Relaxed point defects in NbS3ClSe2W2 (Pm)

Each is one defect in a periodic cell, named by the atoms that it adds and removes. Nearby atoms may have rearranged, and its site needn't be the most stable one. Unless it was free, the lattice is the bulk crystal's, which may come from another functional.

W in place of one S atom (Cl12Nb12S35Se24W25, charge -2), relaxed in r2SCAN+rVV10:
108
Lattice="-11.233 0 0.0034 -5.6165 9.7358 0.0017 1.8777 0 -19.2079" pbc="T T T"
Nb -3.74 0.006 -19.202
Nb 1.865 0.011 -19.191
Nb -6.547 1.623 -19.189
Nb -0.952 1.622 -19.202
Nb -3.724 3.227 -19.198
Nb -9.367 3.251 -19.195
Nb -6.563 4.873 -19.184
Nb -0.928 4.861 -19.201
Nb -9.373 6.483 -19.199
Nb -3.738 6.486 -19.183
Nb -12.15 8.101 -19.188
Nb -6.562 8.12 -19.19
S -5.613 0.002 -17.61
S -0.002 0.006 -17.609
S -8.419 1.631 -17.609
S -2.808 1.616 -17.601
S -11.233 3.238 -17.608
S -5.606 3.251 -17.613
S -8.427 4.868 -17.604
S -2.803 4.862 -17.61
S -11.232 6.481 -17.602
S -5.614 6.497 -17.606
S -14.034 8.122 -17.608
S -8.432 8.111 -17.611
Se -3.723 0.011 -14.442
Se -6.563 1.626 -14.414
Se -0.938 1.625 -14.431
Se -3.758 3.24 -14.392
Se -9.378 3.276 -14.448
Se -12.176 4.873 -14.427
Se -6.569 4.871 -14.408
Se -9.373 6.497 -14.423
Se -3.754 6.486 -14.403
Se -12.192 8.111 -14.409
Se -6.562 8.113 -14.429
Se -14.983 9.73 -14.406
W -0.025 0.005 -12.723
W -2.781 1.62 -12.717
W -8.453 1.659 -12.689
W -11.25 3.257 -12.726
W -8.451 4.889 -12.716
W -2.791 4.883 -12.714
W -11.233 6.486 -12.716
W -5.627 6.515 -12.716
W -14.058 8.106 -12.704
W -8.421 8.113 -12.723
W -11.203 9.734 -12.692
W -5.673 3.189 -12.621
S -9.384 0.006 -11.189
S -3.72 0.005 -11.183
S -0.925 1.632 -11.192
S -3.736 3.24 -11.188
S -9.388 3.271 -11.181
S -12.163 4.874 -11.183
S -6.576 4.883 -11.178
S -9.371 6.504 -11.192
S -3.759 6.486 -11.191
S -12.174 8.113 -11.178
S -6.559 8.122 -11.188
W -6.582 1.551 -11.02
Se -8.352 1.618 -8.289
Se -2.79 1.622 -8.253
Se -8.409 4.869 -8.256
Se -14.027 8.105 -8.259
Se -2.793 4.863 -8.249
Se -8.411 8.116 -8.249
S -5.609 0.028 -8.076
S 0.024 0.002 -8.059
S -11.211 3.242 -8.057
S -5.6 3.218 -8.065
S -11.212 6.492 -8.047
S -5.598 6.484 -8.049
W -9.329 0.003 -6.553
W -3.737 0.002 -6.544
W -6.521 1.621 -6.517
W -0.908 1.621 -6.544
W -9.334 3.236 -6.549
W -3.73 3.237 -6.539
W -6.537 4.848 -6.541
W -12.152 4.861 -6.539
W -9.338 6.492 -6.54
W -3.724 6.483 -6.541
W -12.153 8.128 -6.544
W -6.533 8.116 -6.543
S -8.404 1.62 -5.025
S -2.783 1.617 -5.03
S -8.407 4.861 -5.033
S -2.786 4.864 -5.027
S -14.02 8.115 -5.033
S -8.403 8.115 -5.03
Se -11.207 3.243 -4.838
Se -5.592 3.246 -4.819
Se -11.217 6.494 -4.842
Se -5.603 6.485 -4.841
Se -11.212 9.73 -4.819
Se -5.587 9.734 -4.841
Cl -10.302 1.622 -1.707
Cl -4.687 1.613 -1.744
Cl -7.494 3.243 -1.712
Cl -1.888 3.238 -1.738
Cl -10.31 4.866 -1.722
Cl -4.681 4.86 -1.716
Cl -13.115 6.476 -1.739
Cl -7.499 6.49 -1.7
Cl -10.307 8.108 -1.724
Cl -4.681 8.109 -1.696
Cl -13.115 9.732 -1.719
Cl -7.508 9.733 -1.721

W in place of one S atom (Cl12Nb12S35Se24W25, charge +1, atomic moments summing to 0.9 μB), loosely relaxed in r2SCAN+rVV10:
108
Lattice="-11.233 0 0.0034 -5.6165 9.7358 0.0017 1.8777 0 -19.2079" pbc="T T T"
Nb -6.551 1.62 -19.155
Nb -0.935 1.621 -19.156
Nb -9.362 3.244 -19.155
Nb -3.745 3.243 -19.156
Nb -6.552 4.865 -19.154
Nb -0.936 4.866 -19.156
Nb -9.361 6.488 -19.154
Nb -3.745 6.488 -19.157
Nb -12.167 8.111 -19.153
Nb -6.552 8.11 -19.155
Nb -9.36 9.733 -19.154
Nb -3.744 9.734 -19.158
S -8.424 1.621 -17.573
S -2.807 1.621 -17.572
S -11.232 3.245 -17.57
S -5.615 3.242 -17.571
S -8.425 4.865 -17.57
S -2.809 4.867 -17.572
S -11.232 6.49 -17.569
S -5.615 6.488 -17.572
S -14.04 8.111 -17.571
S -8.423 8.111 -17.57
S -11.23 9.734 -17.57
S -5.615 9.734 -17.573
Se -9.332 0.003 -14.47
Se -3.691 0.002 -14.428
Se -6.521 1.61 -14.43
Se -0.907 1.652 -14.436
Se -3.72 3.244 -14.418
Se -9.359 3.253 -14.42
Se -6.549 4.84 -14.431
Se -12.164 4.898 -14.424
Se -9.342 6.5 -14.415
Se -3.74 6.488 -14.421
Se -12.136 8.129 -14.429
Se -6.523 8.094 -14.429
W -5.564 0.005 -12.735
W 0.061 0.011 -12.734
W -8.424 1.579 -12.717
W -2.769 1.626 -12.727
W -5.601 3.236 -12.73
W -11.225 3.278 -12.73
W -8.411 4.866 -12.729
W -2.792 4.878 -12.726
W -11.218 6.51 -12.724
W -5.611 6.461 -12.737
W -8.386 8.12 -12.722
W -14.036 8.165 -12.713
S -3.703 0.007 -11.205
S -6.533 1.592 -11.204
S -0.875 1.641 -11.199
S -9.364 3.233 -11.209
S -3.725 3.245 -11.21
S -6.541 4.848 -11.205
S -12.153 4.893 -11.199
S -9.34 6.497 -11.207
S -3.754 6.507 -11.214
S -6.486 8.103 -11.203
S -12.145 8.156 -11.199
W -14.999 9.725 -10.922
Se -8.447 1.61 -8.251
Se -14.064 8.126 -8.251
Se -2.818 1.624 -8.239
Se -8.438 4.87 -8.238
Se -2.821 4.864 -8.241
Se -8.435 8.112 -8.237
S -5.615 0.001 -8.052
S 0 0 -8.051
S -11.246 3.249 -8.048
S -5.621 3.244 -8.047
S -11.237 6.491 -8.046
S -5.632 6.484 -8.049
W -9.372 -0.001 -6.522
W -3.751 -0.001 -6.534
W -6.56 1.616 -6.54
W -0.944 1.625 -6.535
W -9.376 3.244 -6.539
W -3.753 3.243 -6.532
W -12.18 4.871 -6.533
W -6.565 4.862 -6.532
W -9.369 6.489 -6.531
W -3.761 6.489 -6.543
W -12.176 8.118 -6.54
W -6.56 8.109 -6.534
S -8.43 1.626 -5.025
S -2.812 1.623 -5.02
S -8.435 4.863 -5.021
S -2.818 4.872 -5.025
S -14.046 8.108 -5.026
S -8.429 8.112 -5.019
Se -5.629 -0.001 -4.832
Se -0.013 -0.001 -4.829
Se -11.243 3.249 -4.828
Se -5.629 3.239 -4.83
Se -11.246 6.496 -4.83
Se -5.627 6.486 -4.829
Cl -10.301 1.619 -1.662
Cl -4.685 1.619 -1.663
Cl -7.498 3.241 -1.665
Cl -1.883 3.242 -1.668
Cl -10.302 4.865 -1.661
Cl -4.685 4.864 -1.663
Cl -13.115 6.487 -1.664
Cl -7.499 6.486 -1.666
Cl -10.301 8.109 -1.661
Cl -4.685 8.109 -1.664
Cl -13.114 9.732 -1.665
Cl -7.498 9.732 -1.666

W in place of one Cl atom (Cl11Nb12S36Se24W25, charge +1), loosely relaxed in r2SCAN+rVV10:
108
Lattice="-11.233 0 0.0034 -5.6165 9.7358 0.0017 1.8777 0 -19.2079" pbc="T T T"
S -0.052 0.031 -17.662
S -2.868 1.629 -17.667
S -11.278 3.215 -17.658
S -5.636 3.293 -17.669
S -8.386 4.886 -17.663
S -2.814 4.87 -17.67
S -11.215 6.454 -17.661
S -5.602 6.532 -17.666
S -14.003 8.091 -17.659
S -8.437 8.121 -17.668
S -11.252 9.694 -17.663
S -8.434 1.622 -17.578
Se -9.351 0.001 -14.458
Se -3.735 0.002 -14.461
Se -6.543 1.625 -14.46
Se -0.928 1.625 -14.463
Se -9.351 3.247 -14.458
Se -3.736 3.248 -14.461
Se -12.16 4.868 -14.46
Se -6.543 4.871 -14.46
Se -9.349 6.492 -14.46
Se -3.733 6.494 -14.461
Se -12.159 8.115 -14.46
Se -6.543 8.116 -14.462
W -5.607 0.004 -12.765
W 0.009 0.004 -12.767
W -8.413 1.627 -12.763
W -2.798 1.627 -12.766
W -11.224 3.249 -12.764
W -5.606 3.25 -12.765
W -8.413 4.872 -12.763
W -2.797 4.872 -12.766
W -11.222 6.494 -12.766
W -5.606 6.496 -12.766
W -14.029 8.117 -12.761
W -8.413 8.117 -12.765
S -9.352 0.004 -11.24
S -3.735 0.004 -11.242
S -6.539 1.627 -11.238
S -0.923 1.627 -11.24
S -9.352 3.25 -11.24
S -3.735 3.25 -11.242
S -12.155 4.872 -11.238
S -6.538 4.873 -11.239
S -9.352 6.495 -11.241
S -3.735 6.495 -11.242
S -12.155 8.116 -11.237
S -6.539 8.117 -11.239
Se -8.413 1.618 -8.137
Se -2.791 1.618 -8.142
Se -8.413 4.862 -8.143
Se -2.788 4.864 -8.139
Se -14.029 8.11 -8.14
Se -8.406 8.108 -8.138
S -11.217 3.24 -7.931
S -5.601 3.239 -7.947
S -11.22 6.478 -7.942
S -5.603 6.493 -7.944
S -11.218 9.733 -7.945
S -5.601 9.732 -7.934
W -6.539 1.618 -6.427
W -0.923 1.617 -6.423
W -9.342 3.24 -6.426
W -3.728 3.24 -6.434
W -12.153 4.859 -6.415
W -6.539 4.863 -6.434
W -9.346 6.483 -6.431
W -3.729 6.486 -6.433
W -12.155 8.107 -6.431
W -6.538 8.111 -6.418
W -14.959 9.73 -6.425
W -9.345 9.73 -6.432
S -8.413 1.617 -4.909
S -2.797 1.618 -4.92
S -8.404 4.866 -4.921
S -2.795 4.864 -4.92
S -14.021 8.106 -4.919
S -8.413 8.108 -4.919
Se 0.028 0.014 -4.71
Se -11.204 3.22 -4.703
Se -5.602 3.243 -4.734
Se -11.218 6.49 -4.729
Se -5.602 6.482 -4.731
Se -11.219 9.73 -4.732
Cl -1.908 0.009 -1.753
W -10.329 1.623 -1.791
Cl -1.906 3.23 -1.756
Cl -7.514 3.264 -1.76
Cl -4.688 4.868 -1.75
Cl -7.493 6.516 -1.754
Cl -13.133 9.716 -1.758
Cl -4.72 1.622 -1.745
Cl -10.291 4.877 -1.745
Cl -13.11 6.466 -1.746
Cl -10.312 8.116 -1.747
Cl -4.677 8.104 -1.747
Nb -11.232 0.029 -0.022
Nb -8.481 1.621 -0.037
Nb -2.873 1.624 -0.021
Nb -11.233 3.214 -0.027
Nb -5.648 3.262 -0.043
Nb -2.823 4.848 -0.038
Nb -8.413 4.913 -0.023
Nb -11.227 6.487 -0.037
Nb -5.615 6.492 -0.041
Nb -14.031 8.073 -0.019
Nb -8.447 8.13 -0.038
Nb -11.267 9.726 -0.04

W in place of one Cl atom (Cl11Nb12S36Se24W25, charge -1, atomic moments summing to 1.7 μB), relaxed in r2SCAN+rVV10:
108
Lattice="-11.233 0 0.0034 -5.6165 9.7358 0.0017 1.8777 0 -19.2079" pbc="T T T"
S -0.051 0.013 -17.654
S -5.653 3.271 -17.657
S -5.634 6.504 -17.658
S -8.449 1.62 -17.598
S -2.857 1.626 -17.647
S -11.297 3.231 -17.618
S -8.416 4.88 -17.643
S -2.839 4.863 -17.642
S -11.245 6.475 -17.635
S -14.043 8.091 -17.643
S -8.449 8.113 -17.642
S -11.25 9.703 -17.626
Se -9.356 0.006 -14.485
Se -3.739 0.007 -14.487
Se -6.548 1.63 -14.487
Se -0.932 1.629 -14.488
Se -9.355 3.252 -14.485
Se -3.74 3.252 -14.486
Se -12.165 4.875 -14.485
Se -6.548 4.874 -14.487
Se -9.355 6.497 -14.484
Se -3.739 6.498 -14.486
Se -12.165 8.12 -14.485
Se -6.548 8.12 -14.487
W -5.611 0.009 -12.788
W 0.005 0.009 -12.79
W -8.418 1.631 -12.787
W -2.801 1.632 -12.787
W -11.228 3.254 -12.787
W -5.611 3.254 -12.787
W -8.418 4.877 -12.785
W -2.802 4.877 -12.787
W -11.227 6.5 -12.786
W -5.611 6.499 -12.788
W -14.034 8.122 -12.783
W -8.418 8.122 -12.786
S -9.356 0.009 -11.262
S -3.739 0.009 -11.264
S -6.544 1.631 -11.261
S -0.926 1.632 -11.263
S -9.356 3.254 -11.262
S -3.74 3.255 -11.263
S -12.159 4.877 -11.26
S -6.543 4.877 -11.261
S -9.356 6.5 -11.262
S -3.74 6.499 -11.264
S -12.159 8.122 -11.259
S -6.543 8.122 -11.261
Se -8.397 1.615 -8.156
Se -2.776 1.615 -8.158
Se -8.396 4.861 -8.159
Se -2.772 4.862 -8.156
Se -14.012 8.106 -8.156
Se -8.39 8.105 -8.154
S -11.2 3.237 -7.952
S -5.583 3.237 -7.963
S -11.202 6.477 -7.957
S -5.586 6.489 -7.96
S -11.2 9.73 -7.961
S -5.584 9.73 -7.954
W -3.71 3.238 -6.45
W -6.524 1.614 -6.446
W -0.903 1.615 -6.442
W -9.327 3.236 -6.445
W -12.135 4.855 -6.436
W -6.521 4.86 -6.449
W -9.329 6.481 -6.447
W -3.713 6.483 -6.449
W -12.138 8.105 -6.447
W -6.519 8.109 -6.438
W -14.943 9.73 -6.443
W -9.328 9.727 -6.448
S -8.397 1.616 -4.927
S -2.778 1.616 -4.937
S -8.388 4.863 -4.937
S -2.776 4.86 -4.935
S -14.005 8.105 -4.935
S -8.394 8.107 -4.934
Se 0.046 0.014 -4.724
Se -11.185 3.214 -4.717
Se -5.585 3.239 -4.747
Se -11.202 6.486 -4.741
Se -5.585 6.481 -4.743
Se -11.203 9.728 -4.744
W -10.336 1.668 -1.894
Cl -1.911 0.006 -1.753
Cl -7.516 3.248 -1.768
Cl -1.92 3.245 -1.755
Cl -10.329 4.88 -1.753
Cl -13.141 9.721 -1.757
Cl -4.717 1.617 -1.736
Cl -4.704 4.864 -1.745
Cl -13.139 6.48 -1.734
Cl -7.516 6.499 -1.75
Cl -10.328 8.111 -1.743
Cl -4.698 8.108 -1.743
Nb -11.234 0.035 -0.032
Nb -8.489 1.594 -0.027
Nb -2.857 1.629 -0.009
Nb -11.275 3.22 -0.008
Nb -5.654 3.249 -0.027
Nb -8.448 4.881 -0.019
Nb -2.844 4.86 -0.015
Nb -11.259 6.491 -0.02
Nb -5.636 6.484 -0.023
Nb -14.058 8.1 -0.002
Nb -8.462 8.121 -0.023
Nb -11.271 9.726 -0.019

Se in place of one Nb atom (Cl12Nb11S36Se25W24, charge -1), loosely relaxed in r2SCAN+rVV10:
108
Lattice="-11.233 0 0.0034 -5.6165 9.7358 0.0017 1.8777 0 -19.2079" pbc="T T T"
Se -9.331 0.087 -18.494
S -2.828 1.612 -17.637
S -11.224 3.23 -17.636
S -5.599 3.262 -17.632
S -2.798 4.846 -17.636
S -8.415 4.889 -17.632
S -11.229 6.467 -17.633
S -5.62 6.482 -17.641
S -8.448 8.108 -17.635
S -11.243 9.735 -17.637
S -8.299 1.829 -17.495
S -13.959 7.936 -17.505
S -5.818 9.713 -17.505
Se -9.352 0.006 -14.468
Se -3.735 0.005 -14.469
Se -6.54 1.628 -14.464
Se -0.931 1.632 -14.468
Se -9.355 3.256 -14.462
Se -3.736 3.251 -14.468
Se -12.163 4.874 -14.467
Se -6.545 4.874 -14.468
Se -9.352 6.496 -14.466
Se -3.738 6.492 -14.466
Se -12.157 8.118 -14.465
Se -6.548 8.114 -14.466
W -5.607 0.007 -12.769
W 0.006 0.008 -12.776
W -8.414 1.632 -12.77
W -2.799 1.63 -12.769
W -11.226 3.254 -12.767
W -5.608 3.254 -12.77
W -8.415 4.877 -12.767
W -2.798 4.875 -12.769
W -11.225 6.497 -12.769
W -5.609 6.497 -12.768
W -14.03 8.119 -12.77
W -8.416 8.12 -12.767
S -9.354 0.008 -11.252
S -3.737 0.008 -11.247
S -6.541 1.631 -11.244
S -0.924 1.629 -11.246
S -9.354 3.253 -11.246
S -3.737 3.253 -11.247
S -12.157 4.876 -11.241
S -6.54 4.876 -11.243
S -9.354 6.499 -11.245
S -3.736 6.499 -11.248
S -12.158 8.12 -11.243
S -6.54 8.122 -11.244
Se -8.426 1.617 -8.202
Se -2.806 1.617 -8.204
Se -8.425 4.863 -8.203
Se -2.809 4.865 -8.205
Se -14.042 8.11 -8.201
Se -8.422 8.11 -8.202
S -11.228 3.239 -8.008
S -5.612 3.241 -8.012
S -11.229 6.486 -8.01
S -5.612 6.488 -8.009
S -11.228 9.732 -8.009
S -5.612 9.731 -8.008
W -6.551 1.617 -6.497
W -0.933 1.616 -6.494
W -9.358 3.24 -6.494
W -3.741 3.24 -6.499
W -12.167 4.862 -6.496
W -6.55 4.864 -6.497
W -9.358 6.486 -6.497
W -3.742 6.486 -6.496
W -12.167 8.108 -6.496
W -6.549 8.11 -6.492
W -14.976 9.731 -6.49
W -9.357 9.731 -6.494
S -8.418 1.619 -4.983
S -2.803 1.62 -4.985
S -8.419 4.865 -4.984
S -2.803 4.863 -4.986
S -14.035 8.109 -4.981
S -8.42 8.108 -4.983
Se -11.233 3.242 -4.79
Se -5.615 3.241 -4.796
Se -11.232 6.486 -4.794
Se -5.616 6.486 -4.791
Se -11.233 9.732 -4.792
Se -5.615 9.732 -4.783
Cl -10.243 1.715 -1.771
Cl -4.704 1.613 -1.725
Cl -1.871 3.213 -1.714
Cl -7.485 3.259 -1.744
Cl -4.671 4.848 -1.73
Cl -10.291 4.884 -1.737
Cl -13.111 6.466 -1.727
Cl -7.491 6.498 -1.722
Cl -4.649 8.04 -1.733
Cl -10.321 8.109 -1.731
Cl -13.141 9.726 -1.713
Cl -7.587 9.728 -1.746
Nb -8.421 1.645 -0.015
Nb -2.831 1.606 -0.007
Nb -5.621 3.241 -0.015
Nb -11.218 3.259 -0.014
Nb -2.805 4.843 -0.013
Nb -8.422 4.877 -0.013
Nb -11.241 6.486 -0.013
Nb -5.619 6.469 -0.009
Nb -14.047 8.091 -0.002
Nb -8.449 8.103 -0.01
Nb -11.26 9.728 -0.013

Se in place of one W atom (Cl12Nb12S36Se25W23, charge -2), loosely relaxed in r2SCAN+rVV10:
108
Lattice="-11.233 0 0.0034 -5.6165 9.7358 0.0017 1.8777 0 -19.2079" pbc="T T T"
S -0.001 0.001 -17.639
S -8.425 1.621 -17.643
S -2.809 1.621 -17.643
S -11.23 3.241 -17.638
S -5.616 3.242 -17.636
S -8.424 4.861 -17.64
S -2.805 4.868 -17.641
S -11.231 6.485 -17.639
S -5.618 6.489 -17.642
S -14.041 8.113 -17.637
S -8.429 8.109 -17.639
S -11.233 9.734 -17.638
Se -9.352 0.003 -14.464
Se -3.733 0.003 -14.466
Se -6.544 1.626 -14.467
Se -0.927 1.624 -14.467
Se -9.352 3.248 -14.464
Se -3.734 3.248 -14.466
Se -12.161 4.871 -14.464
Se -6.544 4.872 -14.464
Se -9.35 6.493 -14.464
Se -3.735 6.493 -14.464
Se -12.161 8.116 -14.465
Se -6.543 8.117 -14.465
W -5.607 0.004 -12.772
W 0.009 0.004 -12.768
W -8.415 1.627 -12.767
W -2.796 1.628 -12.768
W -11.225 3.249 -12.769
W -5.607 3.25 -12.77
W -8.415 4.872 -12.766
W -2.797 4.873 -12.768
W -11.224 6.496 -12.769
W -5.608 6.497 -12.769
W -14.031 8.119 -12.764
W -8.412 8.118 -12.766
S -9.353 0.005 -11.24
S -3.736 0.005 -11.246
S -6.538 1.626 -11.243
S -0.922 1.627 -11.24
S -3.736 3.25 -11.245
S -9.355 3.25 -11.243
S -12.155 4.873 -11.24
S -6.539 4.872 -11.24
S -9.353 6.496 -11.244
S -3.736 6.496 -11.244
S -12.155 8.12 -11.24
S -6.539 8.12 -11.236
Se -2.834 1.597 -8.168
Se -8.366 1.791 -8.238
Se -2.776 4.81 -8.194
Se -8.396 4.91 -8.18
Se -14.022 7.989 -8.178
Se -8.458 8.115 -8.162
S -5.581 3.274 -7.975
S -11.22 6.443 -7.971
S -11.261 9.73 -7.959
S -5.698 9.72 -7.965
S -11.222 3.203 -7.946
S -5.614 6.509 -7.946
Se -8.73 0.079 -6.478
W -0.978 1.601 -6.454
W -3.725 3.228 -6.455
W -3.726 6.358 -6.451
W -9.358 6.484 -6.453
W -12.14 8.035 -6.452
W -6.606 8.11 -6.451
W -6.52 1.696 -6.45
W -9.344 3.351 -6.445
W -12.162 4.828 -6.448
W -6.539 4.884 -6.448
W -9.384 9.723 -6.449
S -2.828 1.599 -4.933
S -2.775 4.804 -4.91
S -8.396 4.92 -4.917
S -14.007 7.94 -4.907
S -8.454 8.113 -4.933
S -8.353 1.827 -4.845
Se -11.228 3.2 -4.763
Se -5.617 6.512 -4.765
Se -11.269 9.727 -4.756
Se -5.665 9.723 -4.753
Se -5.578 3.274 -4.742
Se -11.221 6.448 -4.744
Cl -1.879 0.001 -1.74
Cl -10.303 1.615 -1.73
Cl -4.688 1.624 -1.73
Cl -7.5 3.243 -1.737
Cl -1.882 3.243 -1.744
Cl -10.297 4.859 -1.733
Cl -4.683 4.871 -1.731
Cl -13.113 6.483 -1.73
Cl -7.502 6.491 -1.736
Cl -10.301 8.111 -1.729
Cl -4.685 8.113 -1.728
Cl -13.115 9.73 -1.729
Nb -8.429 1.622 -0.019
Nb -2.81 1.623 -0.02
Nb -11.24 3.242 -0.023
Nb -5.626 3.248 -0.016
Nb -8.43 4.861 -0.017
Nb -2.81 4.861 -0.019
Nb -11.234 6.483 -0.017
Nb -5.623 6.492 -0.017
Nb -14.046 8.11 -0.014
Nb -8.433 8.12 -0.015
Nb -11.239 9.732 -0.015
Nb -5.627 9.734 -0.022

Se in place of one W atom (Cl12Nb12S36Se25W23, charge -1, atomic moments summing to 0.8 μB), loosely relaxed in r2SCAN+rVV10:
108
Lattice="-11.233 0 0.0034 -5.6165 9.7358 0.0017 1.8777 0 -19.2079" pbc="T T T"
S -8.425 1.621 -17.636
S -2.809 1.621 -17.637
S -11.231 3.242 -17.635
S -5.616 3.244 -17.635
S -8.424 4.865 -17.636
S -2.808 4.867 -17.637
S -11.232 6.489 -17.634
S -5.615 6.49 -17.636
S -14.042 8.112 -17.634
S -8.426 8.112 -17.636
S -11.234 9.734 -17.635
S -5.616 9.734 -17.633
Se -9.351 0.003 -14.462
Se -3.733 0.003 -14.465
Se -6.544 1.626 -14.465
Se -0.927 1.624 -14.466
Se -9.351 3.248 -14.462
Se -3.734 3.248 -14.464
Se -12.16 4.87 -14.463
Se -6.544 4.871 -14.464
Se -9.35 6.493 -14.463
Se -3.735 6.493 -14.464
Se -12.161 8.116 -14.464
Se -6.543 8.116 -14.464
W -5.606 0.004 -12.771
W 0.009 0.004 -12.768
W -8.414 1.627 -12.766
W -2.796 1.627 -12.767
W -11.224 3.248 -12.766
W -5.607 3.25 -12.77
W -8.414 4.873 -12.766
W -2.797 4.872 -12.768
W -11.223 6.495 -12.768
W -5.608 6.496 -12.768
W -14.03 8.118 -12.764
W -8.412 8.118 -12.766
S -9.352 0.004 -11.241
S -3.736 0.004 -11.246
S -6.538 1.627 -11.243
S -0.923 1.626 -11.24
S -3.736 3.249 -11.246
S -9.353 3.25 -11.243
S -12.155 4.873 -11.24
S -6.538 4.873 -11.242
S -9.353 6.496 -11.245
S -3.736 6.495 -11.245
S -12.155 8.118 -11.241
S -6.539 8.119 -11.238
Se -2.841 1.6 -8.174
Se -8.374 1.785 -8.229
Se -2.777 4.808 -8.193
Se -8.395 4.918 -8.183
Se -14.008 7.972 -8.198
Se -8.465 8.118 -8.17
S -11.223 3.203 -7.952
S -5.586 3.279 -7.985
S -11.218 6.442 -7.978
S -5.609 6.516 -7.95
S -11.256 9.731 -7.969
S -5.693 9.724 -7.944
Se -8.704 0.045 -6.497
W -0.986 1.596 -6.455
W -6.514 1.696 -6.458
W -3.739 3.225 -6.461
W -9.345 3.351 -6.454
W -12.159 4.827 -6.453
W -6.536 4.888 -6.454
W -3.72 6.367 -6.457
W -9.36 6.489 -6.46
W -12.134 8.034 -6.458
W -6.615 8.124 -6.454
W -9.386 9.725 -6.453
S -2.838 1.603 -4.935
S -8.36 1.821 -4.878
S -2.776 4.801 -4.923
S -8.395 4.925 -4.928
S -13.994 7.93 -4.903
S -8.463 8.114 -4.935
Se -11.227 3.202 -4.766
Se -5.611 6.517 -4.77
Se -11.269 9.73 -4.759
Se -5.678 9.725 -4.764
Se -5.584 3.277 -4.746
Se -11.219 6.447 -4.747
Cl -10.303 1.616 -1.723
Cl -4.686 1.619 -1.723
Cl -7.498 3.244 -1.727
Cl -1.882 3.24 -1.73
Cl -10.299 4.863 -1.722
Cl -4.683 4.867 -1.724
Cl -13.115 6.486 -1.725
Cl -7.498 6.49 -1.728
Cl -10.302 8.11 -1.722
Cl -4.686 8.113 -1.725
Cl -13.118 9.732 -1.727
Cl -7.498 9.733 -1.726
Nb -8.431 1.622 -0.013
Nb -2.813 1.618 -0.013
Nb -11.238 3.242 -0.014
Nb -5.622 3.245 -0.014
Nb -8.429 4.867 -0.012
Nb -2.812 4.865 -0.014
Nb -11.238 6.488 -0.013
Nb -5.622 6.491 -0.015
Nb -14.048 8.111 -0.011
Nb -8.43 8.115 -0.011
Nb -11.241 9.734 -0.013
Nb -5.625 9.734 -0.016

Se in place of one Cl atom (Cl11Nb12S36Se25W24, charge -1), relaxed in r2SCAN+rVV10:
108
Lattice="-11.233 0 0.0034 -5.6165 9.7358 0.0017 1.8777 0 -19.2079" pbc="T T T"
Nb -6.551 1.623 -19.202
Nb -0.938 1.621 -19.178
Nb -3.738 3.246 -19.174
Nb -6.546 4.871 -19.176
Nb -0.937 4.868 -19.174
Nb -9.359 6.493 -19.173
Nb -3.742 6.487 -19.175
Nb -12.164 8.107 -19.174
Nb -6.552 8.111 -19.173
Nb -9.356 9.731 -19.172
S 0.001 0.004 -17.604
S -8.422 1.623 -17.61
S -2.806 1.62 -17.591
S -11.233 3.238 -17.599
S -5.616 3.251 -17.6
S -8.415 4.868 -17.6
S -2.807 4.867 -17.587
S -11.23 6.489 -17.588
S -5.612 6.491 -17.59
S -14.033 8.114 -17.6
S -8.421 8.112 -17.585
S -11.234 9.729 -17.598
Se -9.352 0.004 -14.464
Se -3.736 0.004 -14.464
Se -6.545 1.626 -14.466
Se -0.928 1.626 -14.467
Se -9.352 3.249 -14.464
Se -3.736 3.249 -14.464
Se -12.161 4.871 -14.463
Se -6.545 4.872 -14.465
Se -9.352 6.494 -14.463
Se -3.735 6.494 -14.464
Se -12.161 8.117 -14.463
Se -6.545 8.117 -14.465
W -5.609 0.006 -12.768
W 0.008 0.006 -12.77
W -8.415 1.628 -12.766
W -2.798 1.628 -12.767
W -11.224 3.25 -12.767
W -5.608 3.251 -12.768
W -8.415 4.873 -12.766
W -2.798 4.873 -12.767
W -11.225 6.496 -12.766
W -5.608 6.496 -12.768
W -14.031 8.119 -12.764
W -8.415 8.119 -12.766
S -9.354 0.006 -11.244
S -3.737 0.006 -11.246
S -6.54 1.629 -11.242
S -0.923 1.628 -11.243
S -9.353 3.251 -11.244
S -3.737 3.251 -11.245
S -12.157 4.874 -11.24
S -6.54 4.874 -11.242
S -9.353 6.496 -11.244
S -3.737 6.497 -11.245
S -12.157 8.119 -11.24
S -6.54 8.119 -11.242
Se -8.424 1.619 -8.192
Se -2.803 1.62 -8.194
Se -8.424 4.863 -8.193
Se -2.807 4.865 -8.198
Se -14.04 8.113 -8.191
Se -8.423 8.11 -8.196
S -11.226 3.24 -7.998
S -5.61 3.242 -8.002
S -11.227 6.489 -8.001
S -5.61 6.486 -8.003
S -11.226 9.733 -8
S -5.61 9.735 -7.999
W -6.548 1.619 -6.488
W -0.931 1.619 -6.482
W -9.357 3.24 -6.482
W -3.739 3.242 -6.488
W -12.166 4.865 -6.488
W -6.549 4.864 -6.487
W -9.356 6.487 -6.487
W -3.74 6.487 -6.489
W -12.165 8.11 -6.485
W -6.549 8.108 -6.49
W -14.974 9.733 -6.48
W -9.356 9.732 -6.486
S -8.414 1.62 -4.973
S -2.803 1.62 -4.974
S -8.418 4.866 -4.973
S -2.801 4.866 -4.977
S -14.034 8.109 -4.971
S -8.417 8.11 -4.975
Se -11.233 3.248 -4.778
Se -5.613 3.242 -4.784
Se -11.231 6.488 -4.783
Se -5.614 6.488 -4.785
Se -11.23 9.733 -4.782
Se -5.617 9.728 -4.78
Se -10.295 1.623 -1.769
Cl -4.685 1.619 -1.685
Cl -7.471 3.257 -1.689
Cl -1.903 3.257 -1.691
Cl -10.298 4.893 -1.684
Cl -4.682 4.866 -1.685
Cl -13.112 6.485 -1.687
Cl -7.494 6.491 -1.69
Cl -10.298 8.11 -1.683
Cl -4.681 8.086 -1.686
Cl -13.089 9.72 -1.686
Cl -7.518 9.721 -1.691
Nb -11.234 0.005 0.002
Nb -11.234 3.243 0.004
